Relaxed structures: Pm-3m TiIr3(100) on Fm-3m Au(111)

6 cells of TiIr3(100) on 12 of Au(111), with [012] along [10-1]; the film is strained by +3.1% and −3.7% in the plane and +0.4% along its normal. The learned potential PET-MAD placed the film on the substrate, for up to three pairs of terminations. DFT then relaxed up to 6 Å on each side of the interface, with the rest of the substrate held and the rest of the film rigid, and the same atoms of each slab alone.

The interface (60 Au, 54 Ir and 18 Ti atoms), relaxed in r2SCAN+rVV10:
132
Lattice="-8.722 0 0 2.9074 -10.0714 0 0 0 34.56" pbc="T T F"
Au -5.813 -8.396 6.612
Au -2.906 -8.396 6.612
Au 0.001 -8.396 6.612
Au -4.359 -5.878 6.612
Au -1.452 -5.878 6.612
Au 1.455 -5.878 6.612
Au -5.813 -3.36 6.612
Au -2.906 -3.36 6.612
Au 0.001 -3.36 6.612
Au -7.267 -0.842 6.612
Au -4.36 -0.842 6.612
Au -1.452 -0.842 6.612
Au -4.361 -7.558 9.04
Au -1.453 -7.558 9.04
Au 1.454 -7.558 9.04
Au -5.815 -5.04 9.04
Au -2.907 -5.04 9.04
Au 0 -5.04 9.04
Au -7.268 -2.522 9.04
Au -4.361 -2.522 9.04
Au -1.454 -2.522 9.04
Au -5.814 -0.004 9.04
Au -2.907 -0.004 9.04
Au 0 -0.004 9.04
Au -4.361 -9.232 11.411
Au -1.454 -9.232 11.411
Au 1.454 -9.232 11.411
Au -5.815 -6.714 11.411
Au -2.907 -6.714 11.411
Au 0 -6.714 11.411
Au -7.268 -4.196 11.411
Au -4.361 -4.196 11.411
Au -1.454 -4.196 11.411
Au -5.815 -1.679 11.411
Au -2.907 -1.679 11.411
Au 0 -1.679 11.411
Au -1.354 -5.933 13.738
Au -4.297 -5.82 13.743
Au -2.949 -3.393 13.726
Au -2.83 -8.38 13.77
Au 0.11 -8.442 13.803
Au 1.526 -5.852 13.767
Au -0.029 -3.394 13.764
Au -5.89 -3.293 13.758
Au -7.357 -0.801 13.836
Au -4.434 -0.846 13.768
Au -5.731 -8.333 13.916
Au -1.513 -0.919 13.895
Au -1.22 -8.042 16.249
Au 1.47 -7.238 16.236
Au -5.949 -1.404 16.248
Au 2.227 -9.741 16.292
Au -3.854 -8.971 16.267
Au -4.579 -6.457 16.348
Au -1.942 -5.521 16.321
Au 0.766 -4.705 16.265
Au -5.235 -3.928 16.299
Au 0.069 -2.173 16.262
Au -3.314 -0.474 16.262
Au -2.597 -2.99 16.36
Ir -2.135 -9.754 18.334
Ir -0.192 -6.396 18.337
Ir -6.981 -3.037 18.337
Ir -5.539 -8.086 18.36
Ir -3.592 -4.72 18.373
Ir -1.634 -1.347 18.361
Ti 0.531 -8.906 18.462
Ti -2.865 -7.242 18.474
Ti -6.262 -5.563 18.465
Ti -0.914 -3.872 18.472
Ti -4.313 -2.195 18.471
Ti -7.704 -0.524 18.467
Ir 2.225 -9.753 20.274
Ir -3.833 -8.916 20.264
Ir -1.165 -8.074 20.263
Ir 1.497 -7.235 20.265
Ir -4.559 -6.396 20.268
Ir -1.886 -5.557 20.266
Ir 0.774 -4.717 20.267
Ir -5.291 -3.878 20.265
Ir -2.619 -3.038 20.267
Ir 0.051 -2.198 20.267
Ir -6.008 -1.36 20.264
Ir -3.344 -0.519 20.261
Ir -2.134 -9.752 22.21
Ti 0.531 -8.913 22.232
Ir -5.526 -8.073 22.213
Ti -2.861 -7.236 22.23
Ir -0.194 -6.396 22.213
Ti -6.253 -5.556 22.232
Ir -3.588 -4.717 22.213
Ti -0.922 -3.878 22.231
Ir -6.98 -3.038 22.213
Ti -4.314 -2.198 22.23
Ir -1.65 -1.361 22.213
Ti -7.706 -0.521 22.232
Ir 2.228 -9.753 24.124
Ir -3.831 -8.914 24.133
Ir -1.164 -8.074 24.124
Ir 1.499 -7.236 24.133
Ir -4.556 -6.396 24.124
Ir -1.893 -5.557 24.133
Ir 0.775 -4.717 24.124
Ir -5.285 -3.879 24.133
Ir -2.617 -3.038 24.124
Ir 0.045 -2.2 24.133
Ir -6.009 -1.36 24.124
Ir -3.346 -0.522 24.133
Ti 0.533 -8.912 26.046
Ti -2.858 -7.234 26.046
Ti -6.25 -5.555 26.046
Ti -0.92 -3.877 26.046
Ti -4.312 -2.198 26.046
Ti -7.704 -0.52 26.046
Ir -2.137 -9.753 26.077
Ir -5.529 -8.074 26.077
Ir -0.198 -6.396 26.077
Ir -3.59 -4.717 26.077
Ir -6.982 -3.039 26.077
Ir -1.652 -1.36 26.077
Ir 2.23 -9.755 27.888
Ir -3.831 -8.913 27.904
Ir -1.162 -8.077 27.888
Ir 1.499 -7.234 27.904
Ir -4.554 -6.398 27.888
Ir -1.893 -5.556 27.904
Ir 0.776 -4.72 27.888
Ir -5.285 -3.877 27.904
Ir -2.616 -3.041 27.888
Ir 0.045 -2.199 27.904
Ir -6.008 -1.362 27.888
Ir -3.347 -0.52 27.904

The strained slab of Pm-3m TiIr3(100) alone (54 Ir and 18 Ti atoms), relaxed in r2SCAN+rVV10:
72
Lattice="-8.722 0 0 2.9074 -10.0714 0 0 0 23.04" pbc="T T F"
Ir -2.132 -9.754 6.769
Ir -5.524 -8.076 6.769
Ir -0.194 -6.397 6.769
Ir -3.586 -4.719 6.769
Ir -6.978 -3.04 6.769
Ir -1.648 -1.362 6.769
Ti 0.531 -8.913 6.865
Ti -2.861 -7.234 6.865
Ti -6.253 -5.556 6.865
Ti -0.923 -3.877 6.865
Ti -4.315 -2.199 6.865
Ti -7.707 -0.52 6.865
Ir 2.228 -9.753 8.658
Ir -3.829 -8.914 8.658
Ir -1.164 -8.075 8.658
Ir 1.501 -7.236 8.658
Ir -4.556 -6.396 8.658
Ir -1.891 -5.557 8.658
Ir 0.774 -4.718 8.658
Ir -5.283 -3.878 8.658
Ir -2.618 -3.039 8.658
Ir 0.047 -2.2 8.658
Ir -6.01 -1.361 8.658
Ir -3.345 -0.521 8.658
Ir -2.133 -9.753 10.596
Ti 0.532 -8.914 10.622
Ir -5.525 -8.074 10.596
Ti -2.86 -7.235 10.622
Ir -0.195 -6.396 10.596
Ti -6.252 -5.557 10.622
Ir -3.587 -4.717 10.596
Ti -0.922 -3.878 10.622
Ir -6.979 -3.039 10.596
Ti -4.314 -2.2 10.622
Ir -1.649 -1.36 10.596
Ti -7.706 -0.521 10.622
Ir 2.229 -9.753 12.513
Ir -3.83 -8.915 12.522
Ir -1.163 -8.074 12.513
Ir 1.5 -7.236 12.522
Ir -4.555 -6.396 12.513
Ir -1.892 -5.558 12.522
Ir 0.775 -4.717 12.513
Ir -5.284 -3.879 12.522
Ir -2.616 -3.039 12.513
Ir 0.046 -2.2 12.522
Ir -6.008 -1.36 12.513
Ir -3.346 -0.522 12.522
Ti 0.534 -8.913 14.435
Ti -2.858 -7.234 14.435
Ti -6.25 -5.556 14.435
Ti -0.919 -3.877 14.435
Ti -4.311 -2.199 14.435
Ti -7.703 -0.52 14.435
Ir -2.136 -9.753 14.466
Ir -5.528 -8.075 14.466
Ir -0.198 -6.396 14.466
Ir -3.59 -4.718 14.466
Ir -6.981 -3.039 14.466
Ir -1.651 -1.361 14.466
Ir 2.23 -9.755 16.277
Ir -3.831 -8.913 16.293
Ir -1.162 -8.077 16.277
Ir 1.5 -7.235 16.293
Ir -4.553 -6.398 16.277
Ir -1.892 -5.556 16.293
Ir 0.777 -4.72 16.277
Ir -5.284 -3.877 16.293
Ir -2.615 -3.041 16.277
Ir 0.046 -2.199 16.293
Ir -6.007 -1.363 16.277
Ir -3.346 -0.52 16.293

The interface (60 Au, 54 Ir and 18 Ti atoms), relaxed in r2SCAN+rVV10:
132
Lattice="-8.722 0 0 2.9074 -10.0714 0 0 0 34.56" pbc="T T F"
Au -5.813 -8.396 6.528
Au -2.906 -8.396 6.528
Au 0.001 -8.396 6.528
Au -4.359 -5.878 6.528
Au -1.452 -5.878 6.528
Au 1.455 -5.878 6.528
Au -5.813 -3.36 6.528
Au -2.906 -3.36 6.528
Au 0.001 -3.36 6.528
Au -7.267 -0.842 6.528
Au -4.36 -0.842 6.528
Au -1.452 -0.842 6.528
Au -4.361 -7.558 8.956
Au -1.453 -7.558 8.956
Au 1.454 -7.558 8.956
Au -5.815 -5.04 8.956
Au -2.907 -5.04 8.956
Au 0 -5.04 8.956
Au -7.268 -2.522 8.956
Au -4.361 -2.522 8.956
Au -1.454 -2.522 8.956
Au -5.814 -0.004 8.956
Au -2.907 -0.004 8.956
Au 0 -0.004 8.956
Au -4.361 -9.232 11.327
Au -1.454 -9.232 11.327
Au 1.454 -9.232 11.327
Au -5.815 -6.714 11.327
Au -2.907 -6.714 11.327
Au 0 -6.714 11.327
Au -7.268 -4.196 11.327
Au -4.361 -4.196 11.327
Au -1.454 -4.196 11.327
Au -5.815 -1.679 11.327
Au -2.907 -1.679 11.327
Au 0 -1.679 11.327
Au -5.854 -8.378 13.618
Au -0.023 -8.395 13.632
Au 1.405 -5.826 13.635
Au -7.209 -0.863 13.637
Au -2.913 -8.432 13.656
Au -4.369 -5.862 13.704
Au -1.495 -5.862 13.711
Au -5.746 -3.358 13.675
Au 0.002 -3.346 13.724
Au -4.285 -0.893 13.68
Au -1.43 -0.87 13.692
Au -2.858 -3.386 13.8
Au -5.653 -10.047 15.93
Au -4.456 -7.653 15.947
Au 1.314 -7.415 15.949
Au 0.137 -9.927 16.029
Au -1.546 -7.567 16.002
Au -5.992 -5.059 16.005
Au -7.177 -2.533 16.004
Au -5.609 -0.127 16.018
Au -0.259 -4.902 16.123
Au -4.224 -2.628 16.157
Au -1.377 -2.302 16.247
Au -3.116 -5.206 16.271
Ir -3.54 -9.54 18.447
Ir -0.813 -8.728 18.398
Ir -1.533 -6.2 18.416
Ir 1.168 -5.386 18.405
Ir -4.917 -4.509 18.428
Ir -2.277 -3.69 18.448
Ir 0.371 -2.86 18.43
Ir -5.704 -1.981 18.387
Ir -3.01 -1.18 18.409
Ir 1.879 -7.897 18.48
Ir -4.211 -7.031 18.502
Ir -0.351 -0.332 18.496
Ti 0.862 -9.563 20.291
Ir -5.183 -8.72 20.321
Ti -2.517 -7.885 20.277
Ir 0.151 -7.044 20.258
Ti -5.896 -6.196 20.301
Ir -3.225 -5.357 20.292
Ti -0.566 -4.526 20.273
Ir -6.632 -3.681 20.26
Ti -3.982 -2.844 20.279
Ir -1.326 -2.014 20.288
Ti -7.38 -1.17 20.285
Ir -4.708 -0.327 20.25
Ir -3.477 -9.56 22.237
Ir -0.823 -8.72 22.227
Ir 1.834 -7.881 22.239
Ir -4.209 -7.04 22.239
Ir -1.543 -6.202 22.227
Ir 1.116 -5.363 22.227
Ir -4.937 -4.519 22.224
Ir -2.274 -3.684 22.237
Ir 0.388 -2.848 22.223
Ir -5.669 -2.005 22.226
Ir -3.01 -1.169 22.226
Ir -0.342 -0.329 22.238
Ti 0.87 -9.559 24.099
Ti -2.521 -7.881 24.099
Ti -5.913 -6.202 24.099
Ti -0.583 -4.524 24.099
Ti -3.975 -2.845 24.099
Ti -7.367 -1.166 24.099
Ir -5.181 -8.72 24.163
Ir 0.149 -7.041 24.163
Ir -3.243 -5.363 24.163
Ir -6.635 -3.684 24.163
Ir -1.305 -2.006 24.163
Ir -4.697 -0.327 24.163
Ir -3.486 -9.562 26.096
Ir -0.818 -8.721 26.084
Ir 1.844 -7.884 26.096
Ir -4.209 -7.043 26.084
Ir -1.547 -6.205 26.096
Ir 1.121 -5.364 26.084
Ir -4.939 -4.527 26.096
Ir -2.271 -3.685 26.084
Ir 0.391 -2.848 26.096
Ir -5.663 -2.007 26.084
Ir -3.001 -1.169 26.096
Ir -0.333 -0.328 26.084
Ti 0.875 -9.557 27.89
Ti -2.517 -7.878 27.89
Ti -5.909 -6.2 27.89
Ti -0.579 -4.521 27.89
Ti -3.971 -2.843 27.89
Ti -7.363 -1.164 27.89
Ir -5.178 -8.724 27.994
Ir 0.152 -7.046 27.994
Ir -3.24 -5.367 27.994
Ir -6.632 -3.689 27.994
Ir -1.302 -2.01 27.994
Ir -4.693 -0.331 27.994

The strained slab of Pm-3m TiIr3(100) alone (54 Ir and 18 Ti atoms), relaxed in r2SCAN+rVV10:
72
Lattice="-8.722 0 0 2.9074 -10.0714 0 0 0 23.04" pbc="T T F"
Ir -3.486 -9.548 6.746
Ir 1.844 -7.87 6.746
Ir -1.548 -6.191 6.746
Ir -4.94 -4.513 6.746
Ir 0.39 -2.834 6.746
Ir -3.002 -1.156 6.746
Ir -0.824 -8.708 6.754
Ir -4.216 -7.03 6.754
Ir 1.114 -5.351 6.754
Ir -2.278 -3.672 6.754
Ir -5.67 -1.994 6.754
Ir -0.34 -0.315 6.754
Ti 0.872 -9.548 8.566
Ir -5.183 -8.709 8.596
Ti -2.519 -7.87 8.566
Ir 0.147 -7.03 8.596
Ti -5.911 -6.191 8.566
Ir -3.245 -5.352 8.596
Ti -0.581 -4.513 8.566
Ir -6.637 -3.673 8.596
Ti -3.973 -2.834 8.566
Ir -1.307 -1.995 8.596
Ti -7.365 -1.155 8.566
Ir -4.699 -0.316 8.596
Ir -3.487 -9.548 10.529
Ir -0.823 -8.709 10.525
Ir 1.843 -7.87 10.529
Ir -4.215 -7.03 10.525
Ir -1.549 -6.191 10.529
Ir 1.115 -5.351 10.525
Ir -4.941 -4.512 10.529
Ir -2.277 -3.673 10.525
Ir 0.389 -2.834 10.529
Ir -5.668 -1.994 10.525
Ir -3.003 -1.155 10.529
Ir -0.338 -0.316 10.525
Ti 0.87 -9.548 12.398
Ti -2.522 -7.869 12.398
Ti -5.914 -6.191 12.398
Ti -0.584 -4.512 12.398
Ti -3.976 -2.834 12.398
Ti -7.368 -1.155 12.398
Ir -5.182 -8.709 12.462
Ir 0.148 -7.03 12.462
Ir -3.244 -5.351 12.462
Ir -6.636 -3.673 12.462
Ir -1.306 -1.994 12.462
Ir -4.698 -0.316 12.462
Ir -3.486 -9.551 14.394
Ir -0.818 -8.71 14.383
Ir 1.844 -7.872 14.394
Ir -4.21 -7.031 14.383
Ir -1.548 -6.194 14.394
Ir 1.12 -5.353 14.383
Ir -4.94 -4.515 14.394
Ir -2.272 -3.674 14.383
Ir 0.39 -2.837 14.394
Ir -5.664 -1.995 14.383
Ir -3.002 -1.158 14.394
Ir -0.334 -0.317 14.383
Ti 0.874 -9.546 16.189
Ti -2.518 -7.867 16.189
Ti -5.91 -6.188 16.189
Ti -0.58 -4.51 16.189
Ti -3.972 -2.831 16.189
Ti -7.364 -1.153 16.189
Ir -5.179 -8.713 16.293
Ir 0.151 -7.034 16.293
Ir -3.241 -5.356 16.293
Ir -6.632 -3.677 16.293
Ir -1.302 -1.999 16.293
Ir -4.694 -0.32 16.293
